Relaxed point defects in Al3BN4 (Cm)

Each is one defect in a periodic cell, named by the atoms that it adds and removes. Nearby atoms may have rearranged, and its site needn't be the most stable one. Unless it was free, the lattice is the bulk crystal's, which may come from another functional.

Be in place of one Al atom (Al35B12BeN48, charge +1), loosely relaxed in r2SCAN:
96
Lattice="4.7985 0 -9.1601 2.3992 8.9788 -4.58 10.8355 0 0.0011" pbc="T T T"
N 15.152 7.612 -12.629
N 9.727 6.682 -12.228
N 9.673 8.291 -12.22
N 6.878 6.016 -12.019
N 12.343 7.495 -12.004
Al 16.763 7.516 -11.631
Al 11.372 6.07 -11.519
Al 11.329 8.911 -11.521
Al 13.92 7.509 -11.169
Be 8.328 8.849 -11.116
Al 13.802 4.599 -11.022
Al 8.37 6.133 -11.042
N 13.924 3.037 -9.977
N 13.857 8.977 -9.989
N 8.452 4.642 -9.883
N 13.822 6.112 -9.873
N 8.349 7.569 -9.896
N 5.826 1.546 -9.705
N 5.829 4.588 -9.654
N 5.764 7.536 -9.7
N 11.179 8.967 -9.658
N 11.195 3.004 -9.645
N 11.227 6.095 -9.627
Al 10.205 1.502 -9.204
Al 4.823 3.05 -9.194
Al 10.104 7.534 -9.165
B 7.209 1.83 -9.094
Al 10.291 4.532 -9.108
Al 15.611 6.039 -9.14
B 12.601 6.447 -9.076
B 7.148 7.797 -9.106
B 7.199 4.903 -9.009
B 12.671 0.012 -8.944
B 12.594 8.975 -8.949
B 12.615 2.928 -8.816
N 12.732 1.384 -8.035
N 12.683 7.556 -8.002
N 7.307 2.49 -7.828
N 7.243 5.702 -7.794
N 12.663 4.027 -7.738
N 4.52 0.003 -7.406
N 9.854 1.419 -7.436
N 4.458 2.968 -7.436
N 9.819 4.423 -7.367
N 4.357 5.944 -7.384
N 9.782 7.454 -7.393
Al 14.359 1.467 -7.045
Al 8.903 2.894 -6.999
Al 14.281 4.4 -6.984
Al 14.31 7.475 -6.984
Al 8.887 5.919 -6.936
Al 11.462 1.447 -6.605
Al 6.011 2.812 -6.548
Al 5.948 5.865 -6.462
Al 11.391 7.456 -6.511
Al 11.392 4.385 -6.444
N 5.99 1.35 -5.39
N 11.533 5.946 -5.393
N 6.054 7.471 -5.411
N 11.416 2.856 -5.318
N 6.065 4.33 -5.339
N 3.388 1.448 -5.121
N 8.816 2.877 -5.08
N 3.443 4.413 -5.077
N 8.803 5.975 -5.072
N 3.404 7.485 -5.119
Al 13.145 0.007 -4.616
B 4.778 1.115 -4.599
Al 7.709 1.433 -4.609
Al 13.215 2.952 -4.583
Al 2.443 5.96 -4.625
Al 7.823 7.48 -4.621
B 10.189 2.526 -4.528
B 4.821 4.08 -4.469
Al 7.89 4.444 -4.545
B 4.806 7.498 -4.409
B 10.22 6.057 -4.245
N 4.828 0.004 -3.463
N 10.274 1.434 -3.435
N 4.866 3.4 -3.199
N 10.267 4.971 -3.155
N 1.978 0.012 -2.845
N 7.371 1.533 -2.835
N 1.959 3.057 -2.825
N 7.437 4.546 -2.794
Al 6.486 0.003 -2.41
Al 11.905 1.527 -2.425
Al 6.493 3.069 -2.352
Al 11.882 4.597 -2.405
Al 3.559 0.023 -1.952
Al 8.98 1.537 -1.946
Al 3.556 3.172 -1.919
N 9.127 0.016 -0.858
N 3.641 1.582 -0.85
N 6.368 0.006 -0.564
Al 0.041 0.021 -0.016

Be in place of one Al atom (Al35B12BeN48, charge +3), loosely relaxed in r2SCAN:
96
Lattice="4.7985 0 -9.1601 2.3992 8.9788 -4.58 10.8355 0 0.0011" pbc="T T T"
Al 7.285 8.961 -13.669
B 15.012 8.866 -13.339
N 15.089 7.346 -12.597
N 6.797 5.975 -12.017
N 12.181 7.51 -12.015
N 6.942 8.903 -11.872
Al 11.298 5.982 -11.588
Al 16.695 7.46 -11.584
Al 13.823 4.508 -11.193
Al 8.402 5.983 -11.203
Al 13.826 7.448 -11.178
Be 8.068 8.74 -10.769
N 8.445 4.543 -10.021
N 13.818 5.973 -10.018
N 13.8 3.121 -9.885
N 8.384 7.415 -9.928
N 13.863 8.827 -9.863
N 8.454 1.584 -9.817
N 11.219 3.075 -9.684
N 5.732 4.484 -9.698
N 11.142 6.007 -9.712
N 5.789 7.391 -9.66
N 5.815 1.536 -9.578
N 11.315 8.846 -9.61
Al 15.571 3.006 -9.159
Al 10.142 4.534 -9.207
Al 15.528 5.939 -9.211
Al 10.125 7.477 -9.154
Al 10.287 1.527 -9.123
B 12.572 3.448 -9.114
B 7.158 7.037 -9.126
B 12.668 8.429 -9.08
Al 4.826 8.906 -9.094
B 7.198 4.509 -8.976
B 12.578 5.964 -8.974
B 7.258 1.849 -8.851
N 7.295 3.242 -8.051
N 12.657 4.549 -8.037
N 7.268 5.965 -8.044
N 12.685 7.363 -7.993
N 12.704 0.98 -7.663
N 7.316 0.824 -7.56
N 9.853 1.528 -7.357
N 4.334 2.923 -7.392
N 9.819 4.53 -7.44
N 4.377 5.95 -7.431
N 9.759 7.557 -7.394
Al 8.918 3.047 -6.972
Al 14.278 4.452 -6.996
Al 8.896 6.018 -6.986
Al 14.303 7.454 -6.973
Al 8.973 0.032 -6.88
Al 14.325 1.375 -6.898
Al 5.998 3.013 -6.694
N 6.572 1.148 -6.565
Al 5.995 5.926 -6.606
Al 11.388 4.484 -6.547
Al 11.366 7.52 -6.503
Al 11.425 1.403 -6.407
N 11.49 2.997 -5.374
N 6.027 4.389 -5.443
N 11.462 5.988 -5.439
N 6.009 7.402 -5.389
N 11.574 8.966 -5.307
N 8.83 3.045 -5.117
N 3.345 4.458 -5.125
N 8.746 5.974 -5.128
N 3.434 7.396 -5.064
N 3.396 1.479 -4.973
Al 13.185 2.994 -4.585
Al 7.769 4.467 -4.641
Al 13.157 5.942 -4.623
B 4.795 6.986 -4.583
Al 7.805 7.479 -4.618
B 4.765 4.376 -4.429
B 10.221 5.975 -4.366
B 10.277 3.189 -4.277
Al 8.663 1.494 -4.21
B 4.429 1.623 -3.877
N 10.314 4.587 -3.458
N 4.892 5.929 -3.482
N 4.848 3.049 -3.415
N 10.195 1.923 -3.172
N 4.785 0.483 -3.061
N 7.411 4.485 -2.871
N 1.933 0.017 -2.762
N 7.495 1.507 -2.832
N 2.017 2.989 -2.809
Al 6.506 2.975 -2.455
Al 6.459 0.102 -2.35
Al 11.911 4.49 -2.403
Al 11.844 1.548 -2.349
Al 3.577 3.012 -1.887
Al 3.489 0.08 -1.774
Al 8.963 1.558 -1.706
N 6.415 0.003 -0.462

Be in place of one Al atom (Al35B12BeN48, atomic moments summing to 0.7 μB), loosely relaxed in r2SCAN:
96
Lattice="4.7985 0 -9.1601 2.3992 8.9788 -4.58 10.8355 0 0.0011" pbc="T T T"
N 15.115 8.061 -12.316
N 9.815 8.456 -12.333
N 6.831 6.103 -12.003
N 12.262 7.445 -11.974
Al 11.328 5.973 -11.562
Al 16.722 7.614 -11.566
Be 11.392 8.823 -11.577
Al 8.435 6.061 -11.166
Al 13.815 4.553 -11.091
Al 13.836 7.49 -11.123
Al 8.474 8.929 -11.104
N 8.421 1.6 -9.962
N 13.875 3.07 -9.92
N 8.382 4.613 -9.929
N 13.833 6.001 -9.915
N 8.425 7.477 -9.928
N 13.801 8.9 -9.865
N 5.811 1.597 -9.678
N 11.163 2.991 -9.656
N 5.798 4.603 -9.668
N 11.166 5.931 -9.665
N 5.768 7.505 -9.667
N 11.221 8.849 -9.678
Al 15.623 3.076 -9.15
Al 10.165 4.463 -9.162
Al 15.557 6.047 -9.167
Al 10.175 7.422 -9.174
Al 15.555 8.952 -9.155
Al 10.19 1.472 -9.142
B 7.182 1.866 -9.056
B 7.165 4.949 -9.124
B 12.564 8.548 -9.093
B 12.61 3.033 -8.9
B 12.592 5.908 -8.917
B 7.178 7.488 -8.945
B 12.63 0.133 -8.835
N 12.689 1.668 -7.994
N 7.259 6.022 -8.006
N 12.653 7.434 -7.966
N 7.248 8.948 -7.981
N 12.661 4.516 -7.948
N 7.244 2.55 -7.785
N 4.516 0.088 -7.424
N 9.804 1.29 -7.393
N 4.401 3.032 -7.384
N 9.754 4.372 -7.394
N 4.397 6.016 -7.392
N 9.795 7.445 -7.394
Al 14.303 1.517 -7.016
Al 8.891 2.787 -6.973
Al 14.296 4.519 -6.955
Al 8.889 5.926 -6.988
Al 14.293 7.513 -6.964
Al 8.896 8.969 -6.953
Al 11.4 1.359 -6.559
Al 5.962 2.897 -6.459
Al 11.377 4.393 -6.524
Al 5.987 5.963 -6.503
Al 11.373 7.494 -6.478
N 11.461 2.866 -5.373
N 6.1 4.442 -5.393
N 11.438 5.921 -5.39
N 6.103 7.477 -5.404
N 6.028 1.387 -5.309
N 3.397 1.42 -5.091
N 8.82 2.87 -5.09
N 3.365 4.497 -5.089
N 8.818 5.919 -5.108
N 3.388 7.5 -5.098
Al 7.843 1.37 -4.568
Al 2.436 2.973 -4.584
Al 7.835 4.409 -4.588
Al 13.221 6.004 -4.608
Al 7.855 7.472 -4.564
B 4.786 1.102 -4.492
B 10.21 2.604 -4.464
B 10.205 5.676 -4.468
B 4.82 4.491 -4.274
B 4.874 7.391 -4.298
N 4.914 5.977 -3.431
N 10.271 1.849 -3.23
N 4.864 3.339 -3.235
N 10.29 4.948 -3.231
N 1.962 0.063 -2.804
N 7.397 1.495 -2.816
N 2.001 3.098 -2.833
N 7.458 4.469 -2.83
Al 11.895 1.606 -2.407
Al 6.47 3.021 -2.381
Al 11.907 4.62 -2.431
Al 3.552 0.034 -1.902
Al 8.987 1.588 -1.904
Al 3.585 3.124 -1.944
N 9.118 0.052 -0.805
N 6.395 0.009 -0.515
Al 0.035 0.047 -0.038

Be in place of one Al atom (Al35B12BeN48, charge +2, atomic moments summing to 0.7 μB), loosely relaxed in r2SCAN:
96
Lattice="4.7985 0 -9.1601 2.3992 8.9788 -4.58 10.8355 0 0.0011" pbc="T T T"
Al 7.294 8.961 -13.66
B 15.025 8.879 -13.347
N 15.089 7.348 -12.596
N 6.797 5.962 -12.022
N 12.168 7.54 -12.014
N 6.945 8.88 -11.884
Al 11.298 6 -11.589
Al 16.705 7.459 -11.59
Al 13.826 4.506 -11.193
Al 8.401 5.984 -11.202
Al 13.818 7.465 -11.182
Be 8.157 8.804 -10.852
N 8.439 4.533 -10.023
N 13.811 5.978 -10.028
N 8.384 7.428 -9.953
N 13.799 3.119 -9.886
N 13.879 8.832 -9.86
N 8.444 1.563 -9.793
N 11.215 3.07 -9.688
N 5.725 4.48 -9.701
N 11.138 6.008 -9.71
N 5.786 7.386 -9.666
N 5.785 1.533 -9.61
N 11.334 8.838 -9.615
Al 15.576 2.999 -9.151
Al 10.138 4.53 -9.21
Al 15.526 5.937 -9.218
Al 10.116 7.49 -9.173
Al 10.281 1.526 -9.104
B 12.57 3.444 -9.112
B 7.165 7.045 -9.145
B 12.674 8.431 -9.085
Al 4.835 8.9 -9.096
B 7.19 4.489 -8.977
B 12.577 5.969 -8.978
B 7.22 1.789 -8.809
N 7.275 5.967 -8.05
N 7.282 3.226 -8.046
N 12.656 4.547 -8.034
N 12.688 7.357 -7.992
N 12.724 0.977 -7.661
N 7.265 0.763 -7.546
N 4.356 2.92 -7.38
N 9.811 4.525 -7.442
N 4.385 5.939 -7.435
N 9.758 7.555 -7.405
N 9.877 1.545 -7.339
Al 8.896 3.034 -6.971
Al 14.284 4.441 -6.997
Al 8.892 6.016 -6.988
Al 14.305 7.44 -6.977
Al 8.912 0.077 -6.9
Al 14.362 1.36 -6.901
Al 6.026 2.964 -6.641
Al 6.005 5.911 -6.609
Al 11.384 4.48 -6.548
Al 11.365 7.524 -6.512
N 6.67 1.219 -6.354
Al 11.437 1.407 -6.408
N 11.498 3.004 -5.377
N 6.026 4.395 -5.437
N 11.455 5.991 -5.446
N 6.01 7.393 -5.396
N 11.575 8.971 -5.324
N 8.857 3.072 -5.11
N 3.347 4.459 -5.125
N 8.741 5.987 -5.126
N 3.43 7.389 -5.074
N 3.392 1.476 -4.977
Al 13.189 2.992 -4.59
Al 7.768 4.474 -4.641
Al 13.153 5.94 -4.629
B 4.792 6.985 -4.588
Al 7.799 7.494 -4.617
B 4.767 4.384 -4.426
B 10.217 5.983 -4.361
Al 8.607 1.494 -4.251
B 10.262 3.188 -4.283
B 4.425 1.62 -3.879
N 10.318 4.595 -3.45
N 4.892 5.933 -3.478
N 4.842 3.05 -3.411
N 10.192 1.931 -3.184
N 4.771 0.492 -3.042
N 7.41 4.499 -2.868
N 1.93 0.008 -2.766
N 7.476 1.508 -2.837
N 2.024 2.983 -2.813
Al 6.5 2.985 -2.456
Al 6.451 0.096 -2.355
Al 11.84 1.547 -2.361
Al 11.912 4.479 -2.405
Al 3.572 2.988 -1.869
Al 3.473 0.079 -1.76
Al 8.963 1.563 -1.734
N 6.418 0.013 -0.469

Be in place of one Al atom (Al35B12BeN48, charge -1), loosely relaxed in r2SCAN:
96
Lattice="4.7985 0 -9.1601 2.3992 8.9788 -4.58 10.8355 0 0.0011" pbc="T T T"
B 15.028 8.962 -13.51
N 15.105 7.551 -12.535
N 6.81 5.984 -11.98
N 12.229 7.49 -11.99
N 6.875 8.975 -11.974
Al 11.281 6 -11.571
Al 16.741 7.505 -11.592
Al 11.242 8.967 -11.577
Be 8.367 8.97 -11.218
Al 13.838 4.519 -11.077
Al 8.396 6.025 -11.089
Al 13.818 7.487 -11.116
N 13.88 3.001 -9.955
N 8.425 7.564 -10.01
N 13.848 8.967 -9.955
N 8.437 4.539 -9.881
N 13.897 6.019 -9.935
N 5.772 1.489 -9.68
N 5.78 4.485 -9.658
N 11.195 6 -9.671
N 5.798 7.517 -9.687
N 11.19 8.961 -9.67
N 11.216 2.996 -9.65
Al 10.217 1.491 -9.18
Al 4.806 2.99 -9.165
Al 10.216 4.491 -9.156
Al 10.157 7.489 -9.199
B 7.215 7.771 -9.163
Al 15.565 8.967 -9.18
Al 4.846 5.989 -9.137
B 12.595 8.937 -8.959
B 7.195 1.451 -8.887
B 12.63 3.02 -8.927
B 12.625 6.039 -8.947
B 7.208 4.503 -8.844
N 7.28 8.964 -8.079
N 7.246 0.001 -7.994
N 12.705 1.473 -7.962
N 7.268 2.856 -7.953
N 12.682 7.478 -7.97
N 12.705 4.457 -7.947
N 7.252 5.639 -7.78
N 9.828 1.467 -7.41
N 4.406 2.988 -7.399
N 9.859 4.441 -7.383
N 4.408 5.985 -7.383
N 9.784 7.444 -7.418
N 4.397 8.976 -7.415
Al 14.341 1.467 -7.013
Al 8.884 2.959 -6.991
Al 14.319 4.481 -6.963
Al 8.875 5.91 -6.96
Al 14.306 7.474 -6.964
Al 8.896 8.969 -6.993
Al 11.418 1.472 -6.537
Al 5.992 2.936 -6.507
Al 11.437 4.448 -6.497
Al 5.988 5.906 -6.455
Al 11.39 7.459 -6.519
Al 5.987 8.973 -6.528
N 6.026 1.394 -5.427
N 11.499 2.939 -5.357
N 11.482 5.963 -5.375
N 6.084 7.473 -5.403
N 11.47 8.973 -5.393
N 6.044 4.423 -5.307
N 3.405 1.437 -5.105
N 8.798 2.946 -5.092
N 3.384 4.477 -5.079
N 8.819 5.959 -5.072
N 3.37 7.477 -5.103
N 8.795 8.969 -5.114
B 4.816 1.15 -4.601
Al 7.76 1.458 -4.615
Al 2.451 2.971 -4.557
Al 7.825 4.462 -4.574
Al 2.41 5.975 -4.584
Al 7.821 7.467 -4.598
Al 2.413 8.973 -4.58
B 10.225 2.864 -4.382
B 10.233 5.908 -4.354
B 4.81 4.454 -4.269
B 4.797 7.514 -4.299
N 10.283 1.515 -3.382
N 10.306 4.562 -3.356
N 4.87 6.138 -3.375
N 4.854 3.366 -3.182
N 7.379 1.518 -2.837
N 2.009 2.989 -2.805
N 7.463 4.519 -2.805
Al 11.907 1.5 -2.383
Al 6.473 3.056 -2.377
Al 11.919 4.495 -2.383
Al 8.988 1.509 -1.94
Al 3.588 3.067 -1.875
N 3.683 1.496 -0.825

One interstitial Li atom (Al36B12LiN48, charge +1), loosely relaxed in r2SCAN:
97
Lattice="4.7985 0 -9.1601 2.3992 8.9788 -4.58 10.8355 0 0.0011" pbc="T T T"
B 15.025 8.962 -13.529
N 15.1 7.474 -12.558
N 6.822 5.961 -11.99
N 12.236 7.5 -11.991
N 6.818 8.95 -11.999
Al 11.322 6.004 -11.557
Al 16.714 7.452 -11.572
Al 8.435 8.91 -11.173
Al 13.85 4.497 -11.093
Al 8.414 5.96 -11.108
Al 13.821 7.477 -11.112
N 13.879 5.994 -9.952
N 8.46 7.452 -9.978
N 13.865 8.971 -9.962
N 13.883 3.003 -9.936
N 8.42 4.529 -9.888
N 5.785 1.491 -9.663
N 5.774 4.483 -9.656
N 11.203 5.983 -9.677
N 5.777 7.447 -9.684
N 11.189 8.973 -9.679
N 11.223 3.013 -9.639
Al 10.234 1.507 -9.181
Al 4.795 2.984 -9.156
Al 10.204 4.496 -9.167
Al 15.612 5.968 -9.162
Al 10.213 7.471 -9.18
Al 15.58 8.919 -9.17
B 12.628 5.99 -8.951
B 7.206 7.355 -8.961
B 7.226 1.484 -8.949
B 12.628 3.026 -8.923
B 7.202 4.531 -8.935
B 12.612 8.952 -8.944
N 7.302 0.031 -8.006
N 7.315 2.961 -7.983
N 12.71 4.482 -7.952
N 7.269 5.994 -7.975
N 12.692 7.49 -7.977
N 7.285 8.895 -8.016
N 12.704 1.477 -7.95
N 9.84 1.5 -7.416
N 4.433 2.975 -7.354
N 9.833 4.497 -7.396
N 4.411 5.979 -7.392
N 9.825 7.491 -7.417
N 4.401 8.974 -7.407
Al 8.911 0.013 -6.989
Al 14.317 1.463 -7.011
Al 8.924 2.992 -6.98
Al 14.319 4.49 -6.955
Al 8.901 5.991 -6.98
Al 14.306 7.474 -6.976
Al 6.096 2.991 -6.596
Al 11.419 1.484 -6.529
Al 11.424 4.484 -6.516
Al 6.003 5.981 -6.508
Al 11.416 7.485 -6.531
N 6.017 1.414 -5.37
N 11.479 2.972 -5.377
N 6.087 4.47 -5.375
N 11.476 5.99 -5.388
N 6.073 7.496 -5.399
N 3.436 1.415 -5.062
N 8.792 2.978 -5.099
N 3.381 4.476 -5.054
N 8.81 5.996 -5.102
N 3.378 7.482 -5.101
Li 4.698 2.949 -4.91
Al 7.823 1.486 -4.568
Al 13.176 2.977 -4.555
Al 7.845 4.495 -4.589
Al 13.213 5.985 -4.602
Al 7.818 7.488 -4.597
Al 13.219 8.973 -4.615
B 4.806 0.938 -4.548
B 10.228 5.994 -4.377
B 4.82 7.514 -4.366
B 10.219 2.97 -4.344
B 4.807 4.726 -4.133
N 10.271 1.505 -3.382
N 10.31 4.474 -3.391
N 4.896 6.146 -3.418
N 4.878 3.547 -3.11
N 7.366 1.551 -2.818
N 2.006 2.97 -2.798
N 7.49 4.537 -2.826
Al 6.51 0.007 -2.398
Al 11.894 1.485 -2.385
Al 6.495 3.102 -2.355
Al 11.913 4.477 -2.39
Al 3.593 0.006 -1.95
Al 8.984 1.52 -1.931
Al 3.586 3.072 -1.884
N 9.066 0.007 -0.811
N 3.69 1.51 -0.83
N 6.404 0.002 -0.523

One interstitial Li atom (Al36B12LiN48, charge -1), loosely relaxed in r2SCAN:
97
Lattice="4.7985 0 -9.1601 2.3992 8.9788 -4.58 10.8355 0 0.0011" pbc="T T T"
B 14.993 8.835 -13.543
N 15.095 7.52 -12.545
N 9.684 8.926 -12.511
N 12.166 7.396 -11.978
N 6.826 6.018 -11.937
Al 11.279 8.937 -11.56
Al 11.264 5.847 -11.505
Al 16.72 7.501 -11.53
Al 13.873 4.444 -11.059
Al 13.797 7.404 -11.148
Al 8.401 8.968 -11.104
Al 8.374 5.9 -10.982
N 8.461 7.471 -9.95
N 13.811 8.894 -9.973
N 13.871 5.958 -9.941
N 13.843 2.991 -9.833
N 8.398 4.474 -9.767
N 5.752 7.479 -9.658
N 5.782 1.479 -9.648
N 11.184 2.975 -9.638
N 5.757 4.484 -9.605
N 11.209 5.937 -9.622
N 11.234 8.882 -9.647
B 7.194 0.766 -9.313
Li 7.215 2.807 -9.277
Al 10.173 7.42 -9.154
Al 15.596 8.97 -9.193
Al 10.21 1.484 -9.126
Al 15.595 2.99 -9.1
Al 10.205 4.462 -9.112
Al 15.613 5.978 -9.141
B 12.604 8.549 -9.113
B 12.62 5.876 -8.92
B 7.201 7.516 -8.879
B 12.615 2.98 -8.841
B 7.239 4.703 -8.654
N 12.693 7.468 -8.005
N 7.279 8.959 -7.994
N 12.651 1.625 -7.853
N 12.712 4.533 -7.917
N 7.269 6.146 -7.933
N 7.278 3.567 -7.585
N 4.394 0.024 -7.399
N 9.756 1.51 -7.358
N 4.406 5.999 -7.368
N 9.828 7.469 -7.381
N 4.427 2.996 -7.331
N 9.902 4.512 -7.336
Al 14.302 7.512 -7.001
Al 8.879 8.956 -6.953
Al 14.292 1.52 -6.933
Al 8.895 3.073 -6.876
Al 14.329 4.494 -6.912
Al 8.901 5.973 -6.93
Al 11.356 1.522 -6.451
Al 11.421 7.476 -6.512
Al 5.993 3.057 -6.385
Al 11.466 4.495 -6.44
Al 5.983 5.969 -6.443
N 6.127 1.465 -5.375
N 6.104 7.502 -5.435
N 11.433 8.973 -5.364
N 11.485 2.992 -5.292
N 11.525 6.013 -5.342
N 6.018 4.515 -5.224
N 3.368 1.471 -5.073
N 8.804 5.974 -5.062
N 3.342 7.525 -5.134
N 8.828 2.993 -5.009
N 3.384 4.469 -5.036
N 8.789 8.942 -5.048
B 4.789 8.1 -4.762
Al 7.88 1.464 -4.551
Al 7.811 4.475 -4.55
Al 7.767 7.444 -4.588
Al 2.41 2.982 -4.544
Al 2.467 5.996 -4.536
B 4.84 1.427 -4.304
B 10.254 5.964 -4.318
B 10.225 3.051 -4.204
B 4.821 4.393 -4.194
N 4.93 2.777 -3.414
N 10.333 4.644 -3.361
N 10.285 1.962 -3.122
N 4.839 5.342 -3.001
N 1.949 0.055 -2.873
N 7.444 1.446 -2.79
N 2.092 3.048 -2.755
N 7.505 4.419 -2.777
Al 11.897 1.583 -2.381
Al 6.518 2.955 -2.378
Al 11.935 4.52 -2.344
Al 3.559 0.022 -1.969
Al 3.739 3.079 -1.982
Al 9.005 1.557 -1.864
N 3.715 1.509 -0.832
Al 10.758 0.006 -0.016

One interstitial Li atom (Al36B12LiN48, charge -3), loosely relaxed in r2SCAN:
97
Lattice="4.7985 0 -9.1601 2.3992 8.9788 -4.58 10.8355 0 0.0011" pbc="T T T"
N 15.1 7.621 -12.553
N 12.183 7.455 -11.978
N 6.831 8.976 -12.001
N 6.89 6.016 -11.932
Al 11.279 5.913 -11.525
Al 16.715 7.472 -11.547
Al 13.813 7.476 -11.117
Al 13.828 4.568 -10.976
Al 8.394 8.887 -11.049
Al 8.401 5.89 -10.947
N 13.899 2.976 -9.955
N 8.521 7.453 -9.902
N 8.41 4.387 -9.81
N 13.849 6.062 -9.834
N 5.748 1.443 -9.731
N 11.19 2.977 -9.661
N 5.786 7.491 -9.669
N 5.818 4.45 -9.636
N 11.245 6.011 -9.629
B 7.21 0.802 -9.469
Al 15.577 8.968 -9.251
Al 10.162 1.497 -9.242
Al 15.597 2.989 -9.212
Al 10.271 4.489 -9.107
Al 4.856 5.985 -9.118
Al 10.278 7.517 -9.133
B 12.619 6.285 -8.953
B 12.61 0.011 -8.908
B 7.183 4.182 -8.934
B 12.621 2.884 -8.797
B 7.223 7.565 -8.793
N 12.696 1.401 -8.021
N 7.252 0.036 -7.949
Li 6.309 1.726 -7.937
N 12.703 4.017 -7.75
N 7.227 3.403 -7.7
N 7.273 6.431 -7.75
N 12.668 7.052 -7.743
N 9.762 1.549 -7.492
N 4.361 8.921 -7.496
N 4.504 2.927 -7.409
N 4.451 5.895 -7.356
N 9.875 7.528 -7.378
N 9.862 4.57 -7.348
Al 8.871 0.021 -7.024
Al 14.297 1.485 -6.977
Al 8.881 3.078 -6.974
Al 14.292 7.393 -7.006
Al 14.306 4.399 -6.947
Al 8.887 6.067 -6.932
Al 11.368 1.523 -6.576
Al 5.982 8.93 -6.615
Al 11.444 4.469 -6.427
Al 6.021 6.023 -6.423
Al 11.42 7.4 -6.444
Al 5.969 3.174 -6.327
N 11.493 0.017 -5.489
N 6.035 1.506 -5.436
N 11.487 2.952 -5.372
N 6.078 7.527 -5.373
N 11.442 8.975 -5.406
N 8.755 0.054 -5.158
N 6.097 4.566 -5.193
N 11.516 5.975 -5.247
N 3.355 1.49 -5.105
N 8.778 2.96 -5.112
N 3.367 7.513 -5.132
N 3.42 4.448 -5.045
N 8.836 6.027 -5.039
B 10.186 0.651 -4.796
B 10.193 2.321 -4.751
B 4.776 8.137 -4.775
Al 7.733 1.51 -4.632
Al 13.196 2.988 -4.602
Al 7.786 7.486 -4.594
Al 13.132 8.94 -4.644
Al 7.943 4.503 -4.508
Al 2.499 5.978 -4.538
B 4.791 1.477 -4.333
B 4.828 4.411 -4.154
B 10.26 6.079 -4.184
N 4.891 0.085 -3.456
N 10.281 1.458 -3.373
N 4.884 2.848 -3.398
N 10.291 5.029 -3.057
N 4.864 5.427 -3.016
N 7.419 1.503 -2.845
N 1.972 3.011 -2.82
N 7.501 4.46 -2.76
Al 11.886 1.467 -2.464
Al 6.49 0.009 -2.393
Al 6.499 3.001 -2.379
Al 11.903 4.559 -2.385
Al 9.014 1.493 -1.968
Al 3.601 2.998 -1.965
N 3.688 1.459 -0.939
N 6.37 0.004 -0.517

One interstitial Li atom (Al36B12LiN48, charge -2, atomic moments summing to 0.4 μB), loosely relaxed in r2SCAN:
97
Lattice="4.7985 0 -9.1601 2.3992 8.9788 -4.58 10.8355 0 0.0011" pbc="T T T"
B 14.986 8.935 -13.382
N 9.701 8.955 -12.499
N 15.039 7.839 -12.293
N 6.747 5.997 -11.901
N 12.172 7.394 -11.934
Al 11.272 5.848 -11.517
Al 16.68 7.541 -11.504
Al 11.287 8.94 -11.513
Al 13.939 4.363 -11.106
Al 8.424 8.96 -11.089
Al 8.344 5.898 -10.971
Al 13.758 7.497 -11.001
N 13.767 2.845 -9.916
N 13.891 5.911 -9.927
N 8.511 7.462 -9.934
N 8.436 4.451 -9.78
N 5.755 1.471 -9.679
N 11.183 2.889 -9.662
N 11.274 5.895 -9.618
N 5.783 7.5 -9.63
N 11.188 8.972 -9.641
N 5.875 4.523 -9.492
B 7.181 0.765 -9.321
Li 7.183 2.813 -9.24
Al 15.558 3.038 -9.218
Al 10.134 1.431 -9.149
B 12.562 2.572 -9.075
Al 10.225 4.429 -9.134
Al 4.817 5.997 -9.112
Al 10.289 7.441 -9.124
B 12.663 5.626 -9.022
B 7.226 7.524 -8.865
B 7.223 4.713 -8.636
N 7.301 8.965 -7.995
N 12.654 1.561 -7.947
N 7.298 6.161 -7.908
N 12.765 4.817 -7.817
N 12.648 7.994 -7.71
N 7.301 3.581 -7.554
N 4.433 0.029 -7.381
N 9.77 1.499 -7.381
N 4.392 3.043 -7.406
N 9.92 4.491 -7.365
N 9.843 7.447 -7.362
N 4.429 6.085 -7.345
Al 14.319 1.529 -6.972
Al 8.913 5.956 -6.964
Al 14.268 7.589 -6.963
Al 8.907 3.054 -6.896
Al 14.356 4.575 -6.909
Al 8.887 8.932 -6.94
Al 11.381 1.485 -6.499
Al 11.507 4.515 -6.515
Al 5.957 3.079 -6.431
Al 6 6.011 -6.426
Al 11.408 7.519 -6.434
N 6.065 1.5 -5.396
N 11.509 2.987 -5.403
N 6.154 7.509 -5.381
N 11.416 0.026 -5.309
N 11.477 5.971 -5.321
N 11.393 8.963 -5.261
N 5.991 4.521 -5.235
N 3.37 1.498 -5.1
N 8.801 2.96 -5.055
N 8.828 5.905 -5.078
N 3.352 7.509 -5.076
N 3.378 4.48 -5.031
N 8.775 8.944 -5.037
B 4.805 8.097 -4.723
Al 13.204 0.014 -4.616
Al 7.792 1.469 -4.597
Al 13.224 2.991 -4.568
Al 7.778 4.433 -4.571
Al 13.15 8.977 -4.581
B 10.235 5.583 -4.544
Al 2.443 5.988 -4.492
Al 7.849 7.427 -4.53
B 4.823 1.447 -4.322
B 10.228 2.984 -4.337
B 10.213 0.094 -4.225
B 4.795 4.432 -4.201
N 10.325 4.452 -3.549
N 10.299 1.651 -3.398
N 4.911 2.788 -3.4
N 4.828 5.394 -3.019
N 2.032 0.062 -2.862
N 7.442 1.422 -2.818
N 2.047 3.037 -2.78
N 7.512 4.404 -2.785
Al 11.903 1.539 -2.414
Al 6.519 2.93 -2.406
Al 11.841 4.466 -2.282
Al 3.597 0.002 -1.958
Al 9.044 1.392 -1.958
Al 3.692 3.059 -1.988
N 3.674 1.512 -0.838
